Relaxed surfaces of Hf2TiSi2 (P4/mbm)

Miller indices refer to the conventional cell with roughly a = 6.8 Å, c = 3.7 Å. A slab's termination, or an adsorbate's site, needn't be the most stable one. Unless it was free, the lattice is the bulk crystal's, which may come from another functional.

A (201) slab (24 Hf, 24 Si and 12 Ti atoms), relaxed in r2SCAN:
60
Lattice="6.801 0 0 0 10.0658 0 0 0 28.799" pbc="T T F"
Si 2.473 1.932 7.45
Si 0.927 6.965 7.45
Hf 1.206 4.218 7.917
Hf 2.194 9.251 7.917
Ti 0.026 1.498 8.294
Ti 3.374 6.531 8.294
Si 4.273 0.817 8.614
Hf 4.547 3.553 8.563
Si 5.929 5.85 8.614
Hf 5.654 8.586 8.563
Si 2.543 4.713 10.058
Si 0.858 9.746 10.058
Hf 2.248 1.946 10.27
Hf 1.152 6.978 10.27
Ti 6.791 4.085 10.592
Ti 3.411 9.118 10.592
Hf 5.582 1.244 11.002
Hf 4.62 6.277 11.002
Si 4.265 3.542 11.283
Si 5.936 8.575 11.283
Si 0.85 2.385 12.507
Si 2.55 7.418 12.507
Hf 2.212 4.668 12.781
Hf 1.189 9.701 12.781
Ti 3.397 1.822 13.163
Ti 0.003 6.855 13.163
Hf 5.631 3.972 13.533
Hf 4.571 9.004 13.533
Si 5.94 1.221 13.768
Si 4.261 6.254 13.768
Si 2.54 0.092 15.031
Si 0.861 5.125 15.031
Hf 1.17 2.375 15.266
Hf 2.23 7.407 15.266
Ti 3.404 4.524 15.636
Ti 6.798 9.557 15.636
Hf 4.589 1.678 16.018
Hf 5.612 6.711 16.018
Si 5.951 3.961 16.292
Si 4.251 8.994 16.292
Si 2.536 2.804 17.516
Si 0.865 7.837 17.516
Hf 2.181 0.069 17.797
Hf 1.219 5.102 17.797
Ti 0.01 2.261 18.207
Ti 3.39 7.294 18.207
Hf 4.553 4.4 18.529
Hf 5.649 9.433 18.529
Si 4.258 1.633 18.741
Si 5.943 6.666 18.741
Si 0.872 0.497 20.184
Hf 2.254 2.794 20.235
Si 2.528 5.529 20.184
Hf 1.147 7.827 20.235
Ti 6.775 4.849 20.505
Ti 3.427 9.882 20.505
Hf 5.595 2.128 20.882
Hf 4.607 7.161 20.882
Si 4.328 4.414 21.349
Si 5.874 9.447 21.349

A (100) slab (32 Hf, 32 Si and 16 Ti atoms), relaxed in r2SCAN:
80
Lattice="7.4207 0 0 0 13.6021 0 0 0 28.6021" pbc="T T F"
Ti 1.855 10.221 7.658
Ti 5.566 10.221 7.658
Si 1.855 7.634 8.314
Si 5.566 7.634 8.314
Si 1.855 0.702 8.401
Si 5.566 0.702 8.401
Hf 0 12.444 8.74
Hf 3.71 12.444 8.74
Hf 0 5.836 8.845
Hf 3.71 5.836 8.845
Hf 0 2.147 9.664
Hf 3.71 2.147 9.664
Hf 0 9.038 9.685
Hf 3.71 9.038 9.685
Si 1.855 4.267 9.987
Si 5.566 4.267 9.987
Si 1.855 11.083 10.101
Si 5.566 11.083 10.101
Ti 1.855 6.793 10.915
Ti 5.566 6.793 10.915
Ti 1.855 13.582 10.946
Ti 5.566 13.582 10.946
Si 1.855 2.536 11.705
Si 5.566 2.536 11.705
Si 1.855 9.341 11.77
Si 5.566 9.341 11.77
Hf 0 4.577 12.052
Hf 3.71 4.577 12.052
Hf 0 11.376 12.112
Hf 3.71 11.376 12.112
Hf 0 1.189 13.1
Hf 3.71 1.189 13.1
Hf 0 7.993 13.136
Hf 3.71 7.993 13.136
Si 1.855 5.939 13.44
Si 5.566 5.939 13.44
Si 1.855 12.743 13.459
Si 5.566 12.743 13.459
Ti 1.855 3.402 14.271
Ti 5.566 3.402 14.271
Ti 1.855 10.2 14.331
Ti 5.566 10.2 14.331
Si 1.855 0.859 15.143
Si 5.566 0.859 15.143
Si 1.855 7.663 15.162
Si 5.566 7.663 15.162
Hf 0 5.609 15.466
Hf 3.71 5.609 15.466
Hf 0 12.413 15.502
Hf 3.71 12.413 15.502
Hf 0 2.226 16.49
Hf 3.71 2.226 16.49
Hf 0 9.026 16.55
Hf 3.71 9.026 16.55
Si 1.855 4.261 16.832
Si 5.566 4.261 16.832
Si 1.855 11.066 16.897
Si 5.566 11.066 16.897
Ti 1.855 0.02 17.657
Ti 5.566 0.02 17.657
Ti 1.855 6.809 17.687
Ti 5.566 6.809 17.687
Si 1.855 2.519 18.501
Si 5.566 2.519 18.501
Si 1.855 9.335 18.615
Si 5.566 9.335 18.615
Hf 0 4.564 18.917
Hf 3.71 4.564 18.917
Hf 0 11.455 18.938
Hf 3.71 11.455 18.938
Hf 0 7.766 19.757
Hf 3.71 7.766 19.757
Hf 0 1.158 19.862
Hf 3.71 1.158 19.862
Si 1.855 12.9 20.201
Si 5.566 12.9 20.201
Si 1.855 5.968 20.288
Si 5.566 5.968 20.288
Ti 1.855 3.381 20.944
Ti 5.566 3.381 20.944

A (210) slab (32 Hf, 32 Si and 16 Ti atoms), relaxed in r2SCAN with the first 32 atoms held:
80
Lattice="7.4207 0 0 0 15.2076 0 0 0 26.7024" pbc="T T F"
Hf 0 1.586 11.135
Hf 3.71 1.586 11.135
Si 1.855 3.412 11.744
Si 5.566 3.412 11.744
Si 1.855 14.824 11.757
Si 5.566 14.824 11.757
Ti 1.855 12.166 12.127
Ti 5.566 12.166 12.127
Si 1.855 5.713 12.511
Si 5.566 5.713 12.511
Si 1.855 9.508 12.497
Si 5.566 9.508 12.497
Hf 0 7.539 13.119
Hf 3.71 7.539 13.119
Ti 1.855 1.521 13.648
Ti 5.566 1.521 13.648
Hf 0 14.215 13.583
Hf 3.71 14.215 13.583
Hf 0 4.034 13.713
Hf 3.71 4.034 13.713
Hf 0 10.71 14.176
Hf 3.71 10.71 14.176
Si 1.855 8.741 14.798
Si 5.566 8.741 14.798
Si 1.855 12.536 14.785
Si 5.566 12.536 14.785
Ti 1.855 6.083 15.169
Ti 5.566 6.083 15.169
Si 1.855 3.425 15.539
Si 5.566 3.425 15.539
Si 1.855 14.837 15.552
Si 5.566 14.837 15.552
Hf 0 11.307 7.622
Hf 3.71 11.307 7.622
Ti 1.855 13.692 7.632
Ti 5.566 13.692 7.632
Hf 0 0.904 7.734
Hf 3.71 0.904 7.734
Hf 0 7.569 8.332
Hf 3.71 7.569 8.332
Si 1.855 9.516 8.646
Si 5.566 9.516 8.646
Si 1.855 5.711 8.657
Si 5.566 5.711 8.657
Ti 1.855 2.993 9.078
Ti 5.566 2.993 9.078
Si 1.855 0.379 9.465
Si 5.566 0.379 9.465
Si 1.855 11.819 9.481
Si 5.566 11.819 9.481
Hf 0 13.631 10.062
Hf 3.71 13.631 10.062
Hf 0 5.094 10.51
Hf 3.71 5.094 10.51
Ti 1.855 7.62 10.6
Ti 5.566 7.62 10.6
Hf 0 10.144 10.662
Hf 3.71 10.144 10.662
Hf 0 1.448 16.207
Hf 3.71 1.448 16.207
Ti 1.855 10.654 16.636
Ti 5.566 10.654 16.636
Hf 0 8.128 16.685
Hf 3.71 8.128 16.685
Hf 0 13.166 16.791
Hf 3.71 13.166 16.791
Hf 0 4.647 17.243
Hf 3.71 4.647 17.243
Si 1.855 2.675 17.845
Si 5.566 2.675 17.845
Si 1.855 6.499 17.808
Si 5.566 6.499 17.808
Ti 1.855 15.199 18.098
Ti 5.566 15.199 18.098
Si 1.855 8.768 18.626
Si 5.566 8.768 18.626
Si 1.855 12.507 18.647
Si 5.566 12.507 18.647
Hf 0 10.622 18.971
Hf 3.71 10.622 18.971

A (110) slab (24 Hf, 24 Si and 12 Ti atoms), relaxed in r2SCAN with the first 24 atoms held:
60
Lattice="7.4207 0 0 0 9.6181 0 0 0 28.9685" pbc="T T F"
Si 1.855 2.405 11.85
Si 5.566 2.405 11.85
Hf 0 7.214 12.309
Hf 3.71 7.214 12.309
Ti 1.855 0 13.042
Ti 5.566 0 13.042
Ti 1.855 4.809 13.042
Ti 5.566 4.809 13.042
Hf 0 2.405 13.775
Hf 3.71 2.405 13.775
Si 1.855 7.214 14.234
Si 5.566 7.214 14.234
Si 1.855 1.192 15.447
Si 5.566 1.192 15.447
Si 1.855 3.617 15.447
Si 5.566 3.617 15.447
Hf 0 5.542 15.447
Hf 3.71 5.542 15.447
Hf 0 8.885 15.447
Hf 3.71 8.885 15.447
Si 1.855 7.214 16.659
Si 5.566 7.214 16.659
Hf 0 2.405 17.118
Hf 3.71 2.405 17.118
Hf 0 2.405 7.628
Hf 3.71 2.405 7.628
Ti 1.855 0.032 8.26
Ti 5.566 0.032 8.26
Ti 1.855 4.777 8.26
Ti 5.566 4.777 8.26
Hf 0 7.214 8.997
Hf 3.71 7.214 8.997
Si 1.855 2.405 9.437
Si 5.566 2.405 9.437
Hf 0 0.729 10.627
Hf 3.71 0.729 10.627
Hf 0 4.08 10.627
Hf 3.71 4.08 10.627
Si 1.855 6.003 10.62
Si 5.566 6.003 10.62
Si 1.855 8.424 10.62
Si 5.566 8.424 10.62
Ti 1.855 0.007 17.822
Ti 5.566 0.007 17.822
Ti 1.855 4.802 17.822
Ti 5.566 4.802 17.822
Hf 0 7.214 18.625
Hf 3.71 7.214 18.625
Si 1.855 2.405 19.028
Si 5.566 2.405 19.028
Si 1.855 6.009 20.199
Si 5.566 6.009 20.199
Si 1.855 8.418 20.199
Si 5.566 8.418 20.199
Hf 0 0.724 20.281
Hf 3.71 0.724 20.281
Hf 0 4.085 20.281
Hf 3.71 4.085 20.281
Si 1.855 2.405 21.384
Si 5.566 2.405 21.384

A (221) slab (24 Hf, 24 Si and 12 Ti atoms), relaxed in r2SCAN:
60
Lattice="9.6181 0 0 4.8091 8.8427 0 0 0 27.1071" pbc="T T F"
Si 7.046 5.175 7.375
Hf 5.641 7.402 7.798
Hf 7.168 2.711 8.261
Si 8.404 0.219 8.417
Si 5.978 0.191 8.48
Ti 4.837 4.759 8.635
Ti 9.478 4.828 8.578
Hf 12.083 6.656 9.021
Si 2.367 3.945 9.259
Si 7.27 8.526 9.469
Hf 10.307 1.749 9.576
Hf 4.142 1.816 9.582
Hf 7.202 5.852 10.119
Si 8.43 3.368 10.545
Ti 4.812 7.766 10.522
Ti 9.645 7.785 10.47
Si 5.996 3.376 10.594
Hf 7.226 0.9 10.923
Si 2.391 2.715 11.509
Hf 4.042 4.917 11.526
Hf 10.363 4.932 11.47
Si 12.019 7.159 11.554
Hf 2.404 0.109 12.147
Ti 9.622 2.054 12.537
Si 6.008 6.476 12.539
Si 8.438 6.49 12.536
Ti 4.802 2.069 12.56
Hf 7.24 4.02 12.968
Si 7.225 1.41 13.546
Si 12.012 5.814 13.561
Hf 10.342 8.047 13.553
Hf 13.703 8.02 13.554
Hf 2.378 3.204 14.139
Ti 4.816 5.155 14.547
Si 1.18 0.734 14.571
Si 3.61 0.749 14.568
Ti 9.614 5.17 14.57
Hf 7.214 7.115 14.96
Si 7.217 0.065 15.553
Hf 5.576 2.307 15.582
Hf 8.873 2.292 15.637
Si 7.227 4.509 15.598
Hf 12.01 6.325 16.184
Si 3.622 3.848 16.513
Si 10.806 3.856 16.562
Ti 4.783 8.281 16.637
Ti 9.615 8.3 16.585
Hf 2.416 1.372 16.989
Hf 5.476 5.408 17.525
Hf 8.929 5.476 17.531
Si 7.157 7.541 17.638
Si 7.252 3.279 17.847
Hf 7.154 0.568 18.085
Ti 9.758 2.395 18.529
Ti 4.782 2.465 18.472
Si 13.258 7.033 18.627
Si 10.833 7.006 18.69
Hf 12.068 4.512 18.846
Hf 8.786 8.664 19.308
Si 2.572 2.048 19.733

A (111) slab (32 Hf, 32 Si and 16 Ti atoms), relaxed in r2SCAN:
80
Lattice="9.6181 0 0 0 12.1481 0 0 0 26.7506" pbc="T T F"
Si 1.257 7.67 7.552
Si 3.553 7.669 7.552
Si 2.405 0.642 8.125
Hf 7.214 4.056 8.145
Hf 2.405 10.075 8.096
Si 7.213 6.679 8.19
Ti 4.831 5.73 8.986
Ti 9.596 5.73 8.986
Hf 5.507 8.676 8.998
Hf 8.92 8.676 8.998
Hf 0.705 2.571 9.082
Hf 4.104 2.571 9.082
Ti 0.055 11.847 9.067
Ti 4.753 11.847 9.067
Si 7.214 10.838 9.442
Si 2.405 4.701 9.541
Hf 7.214 1.385 10.018
Hf 2.405 7.386 10.084
Si 5.989 3.809 10.478
Si 8.438 3.809 10.478
Si 1.187 9.851 10.473
Si 3.622 9.851 10.473
Hf 2.405 0.192 10.888
Hf 7.214 6.259 10.902
Si 2.404 2.851 11.182
Si 7.214 8.928 11.151
Ti 4.81 1.873 11.903
Ti 9.617 1.873 11.903
Hf 0.756 4.921 11.904
Hf 4.053 4.921 11.904
Ti 0.001 7.954 11.925
Ti 4.808 7.954 11.925
Hf 5.562 11.004 11.867
Hf 8.865 11.004 11.867
Si 7.214 0.943 12.623
Si 2.405 6.996 12.68
Hf 7.214 3.588 12.943
Hf 2.405 9.65 12.958
Si 5.993 6.035 13.381
Si 8.434 6.035 13.381
Si 1.184 12.097 13.37
Si 3.625 12.097 13.37
Hf 2.404 2.396 13.808
Hf 7.214 8.482 13.793
Si 2.404 5.041 14.127
Si 7.214 11.136 14.071
Hf 5.565 1.063 14.846
Hf 8.862 1.063 14.846
Ti 0.001 4.111 14.847
Ti 4.808 4.111 14.847
Ti -0.001 10.178 14.826
Ti 4.81 10.178 14.826
Hf 0.753 7.128 14.883
Hf 4.056 7.128 14.883
Si 7.214 3.133 15.568
Si 2.404 9.204 15.6
Hf 2.405 11.873 15.848
Hf 7.214 5.792 15.863
Si 1.18 2.175 16.273
Si 3.629 2.175 16.273
Si 5.996 8.281 16.278
Si 8.432 8.281 16.278
Hf 2.405 4.599 16.732
Hf 7.214 10.746 16.666
Si 7.214 1.283 17.209
Si 2.404 7.294 17.308
Hf 5.514 3.413 17.669
Hf 8.913 3.413 17.669
Ti 4.865 6.285 17.684
Ti 9.563 6.285 17.684
Ti 0.022 0.254 17.764
Ti 4.787 0.254 17.764
Hf 0.698 9.456 17.753
Hf 4.111 9.456 17.753
Hf 2.405 1.928 18.605
Si 7.214 5.342 18.626
Si 2.404 11.453 18.56
Hf 7.214 8.057 18.654
Si 6.066 10.462 19.198
Si 8.362 10.463 19.198
